Relaxed structures: Fm-3m NbN(100) on P212121 ZnO2H2(001)

5 cells of NbN(100) on 2 of ZnO2H2(001), with [01-3] along [110]; the film is strained by +2.7% and −3.2% in the plane and +0.4% along its normal. The learned potential PET-MAD placed the film on the substrate, for up to three pairs of terminations. DFT then relaxed up to 6 Å on each side of the interface, with the rest of the substrate held and the rest of the film rigid, and the same atoms of each slab alone.

The interface (40 H, 30 N, 30 Nb, 40 O and 20 Zn atoms), relaxed in r2SCAN+rVV10:
160
Lattice="4.7653 5.0583 0 -4.7653 5.0583 0 0 0 46.08" pbc="T T F"
O -0.652 2.112 6.512
O -0.651 7.17 6.512
H 0.257 2.001 6.834
H 0.257 7.06 6.834
H -1.137 3.343 7.194
H -1.137 8.401 7.194
Zn -1.639 5.851 7.318
Zn 3.127 5.851 7.318
O -1.516 4.066 7.832
O 3.249 4.066 7.832
O -3.155 6.621 8.239
O 1.611 6.621 8.239
H -0.177 4.262 8.83
H -3.583 5.934 8.8
H 1.182 5.934 8.8
H -0.177 9.321 8.83
Zn -2.74 3.237 9.123
Zn 2.025 3.237 9.123
O 0.54 4.454 9.487
O 0.54 9.512 9.487
O -1.846 3.112 10.86
O 2.92 3.112 10.86
Zn -0.344 4.324 11.223
Zn -0.344 9.382 11.223
H -1.213 1.645 11.448
H -1.213 6.704 11.448
H -2.562 3.228 11.538
H 2.203 3.228 11.538
O -0.863 0.943 12.051
O -0.863 6.001 12.051
O 0.863 3.472 12.521
O 0.863 8.53 12.521
H -2.203 5.758 13.034
H 2.562 5.757 13.034
H -3.55 4.183 13.119
H 1.215 4.183 13.119
Zn 0.344 1.797 13.35
Zn 0.344 6.856 13.35
O -2.926 5.635 13.707
O 1.839 5.635 13.707
O -0.543 1.953 15.085
O -0.543 7.011 15.085
Zn -2.039 5.79 15.442
Zn 2.727 5.79 15.442
H -1.167 3.404 15.673
H -1.167 8.463 15.673
H 0.179 1.83 15.758
H 0.179 6.888 15.758
O -1.52 4.115 16.271
O 3.245 4.115 16.271
O -3.245 6.644 16.741
O 1.52 6.644 16.741
H -0.179 4.359 17.254
H -3.598 5.934 17.339
H 1.167 5.934 17.339
H -0.179 9.417 17.254
Zn -2.727 3.261 17.57
Zn 2.039 3.261 17.57
O -4.222 4.482 17.927
O 0.543 4.482 17.927
O -1.839 3.105 19.305
O 2.926 3.106 19.305
Zn -0.344 4.326 19.662
Zn -0.344 9.385 19.662
H -1.215 1.654 19.893
H -1.215 6.712 19.893
H -2.562 3.228 19.978
H 2.203 3.228 19.978
O -0.863 0.943 20.491
O -0.863 6.001 20.491
O 0.863 3.472 20.961
O 0.863 8.53 20.961
H -2.25 5.797 21.326
H -3.552 4.199 21.538
H 1.189 4.161 21.586
H 2.547 5.75 21.667
Zn 0.291 1.805 21.801
Zn 0.357 6.872 21.798
O -2.943 5.674 22.025
O 1.812 5.642 22.317
O -0.635 1.875 23.527
O -0.528 7.152 23.533
Zn -1.939 5.814 23.669
H -1.312 3.353 24.032
Zn 2.646 5.796 24.1
H 0.129 1.84 24.158
H 0.142 7.017 24.232
O -1.691 4.117 24.531
H -1.392 8.523 24.46
O -3.155 6.595 24.922
O 2.969 4.115 25.08
H -3.632 5.888 25.445
O 1.502 6.776 25.427
H -0.492 3.85 25.753
Zn -2.765 3.54 26.041
H -0.347 9.624 25.956
H 1.151 6.146 26.077
Zn 1.832 2.916 26.203
O -4.236 4.822 26.327
O -0.095 3.206 26.369
N -2.239 4.063 28.066
N 1.659 2.139 28.226
N 0.68 5.212 28.226
N 3.533 6.233 28.288
N -0.349 8.106 28.359
Nb -0.266 3.187 28.458
Nb -4.157 5.111 28.477
Nb -1.287 6.022 28.549
Nb 2.617 4.29 28.604
Nb 1.605 7.154 28.593
Nb 1.551 2.012 30.481
Nb -2.172 4.157 30.467
Nb 0.63 5.05 30.534
Nb 3.48 6.029 30.536
Nb -0.242 8.285 30.548
N -0.342 3.025 30.725
N 2.516 3.994 30.721
N -1.221 6.213 30.663
N 1.603 7.158 30.691
N -4.089 5.157 30.773
N 1.628 2.157 32.747
N -2.178 4.217 32.73
N 0.672 5.212 32.773
N 3.52 6.191 32.795
N -0.275 8.264 32.796
Nb -0.294 3.193 32.947
Nb 2.56 4.193 32.971
Nb -4.067 5.264 32.998
Nb -1.209 6.265 32.981
Nb 1.626 7.292 32.973
Nb 1.548 1.794 35.063
N -0.358 2.806 35.063
Nb -2.264 3.817 35.063
N 2.501 3.817 35.063
N -4.17 4.829 35.063
Nb 0.595 4.829 35.063
N -1.311 5.841 35.063
Nb 3.454 5.841 35.063
N 1.548 6.852 35.063
Nb -0.358 7.864 35.063
N 1.547 1.802 37.228
N -2.265 3.825 37.228
N 0.594 4.837 37.228
N 3.454 5.848 37.228
N -0.359 7.872 37.228
Nb -0.359 2.814 37.422
Nb 2.5 3.826 37.422
Nb -4.171 4.837 37.422
Nb -1.312 5.849 37.422
Nb 1.547 6.861 37.422
Nb 1.544 1.793 39.346
Nb -2.268 3.816 39.346
Nb 0.591 4.828 39.346
Nb 3.45 5.84 39.346
Nb -0.362 7.863 39.346
N -0.362 2.806 39.62
N 2.497 3.817 39.62
N -4.174 4.829 39.62
N -1.315 5.841 39.62
N 1.544 6.853 39.62

The strained slab of Fm-3m NbN(100) alone (30 N and 30 Nb atoms), relaxed in r2SCAN+rVV10:
60
Lattice="4.7653 5.0583 0 -4.7653 5.0583 0 0 0 25.6" pbc="T T F"
N 1.722 2.076 6.993
N -0.157 8.227 7.039
N -2.051 4.169 7.111
N 0.771 5.144 7.139
N 3.6 6.107 7.087
Nb -0.197 3.07 7.419
Nb 2.642 4.044 7.397
Nb -3.969 5.184 7.39
Nb -1.084 6.25 7.409
Nb 1.743 7.226 7.423
Nb -1.079 1.181 9.355
Nb 1.763 2.131 9.352
Nb -2.15 3.961 9.367
Nb 0.757 5.051 9.371
Nb -0.196 8.077 9.368
N 2.737 4.187 9.519
N -3.986 5.117 9.495
N -1.175 6.027 9.522
N -0.162 3.128 9.589
N 1.69 7.019 9.569
N -1.09 1.188 11.611
N 1.763 2.196 11.597
N -2.068 4.169 11.611
N 0.806 5.203 11.62
N -0.156 8.232 11.608
Nb -0.131 3.236 11.833
Nb 2.736 4.256 11.818
Nb -3.961 5.253 11.804
Nb -1.126 6.219 11.792
Nb 1.749 7.233 11.81
Nb 1.682 1.801 13.897
N -0.224 2.812 13.897
Nb -2.13 3.824 13.897
N 2.635 3.824 13.897
N -4.036 4.836 13.897
Nb 0.729 4.836 13.897
N -1.177 5.847 13.897
Nb 3.588 5.847 13.897
N 1.682 6.859 13.897
Nb -0.224 7.871 13.897
N 1.681 1.808 16.062
N -2.131 3.831 16.062
N 0.728 4.843 16.062
N 3.587 5.855 16.062
N -0.225 7.878 16.062
Nb -0.225 2.821 16.256
Nb 2.634 3.832 16.256
Nb -4.037 4.844 16.256
Nb -1.178 5.856 16.256
Nb 1.681 6.867 16.256
Nb 1.678 1.799 18.179
Nb -2.134 3.823 18.179
Nb 0.725 4.834 18.179
Nb 3.584 5.846 18.179
Nb -0.228 7.869 18.179
N -0.228 2.812 18.454
N 2.631 3.824 18.454
N -4.04 4.836 18.454
N -1.181 5.847 18.454
N 1.678 6.859 18.454
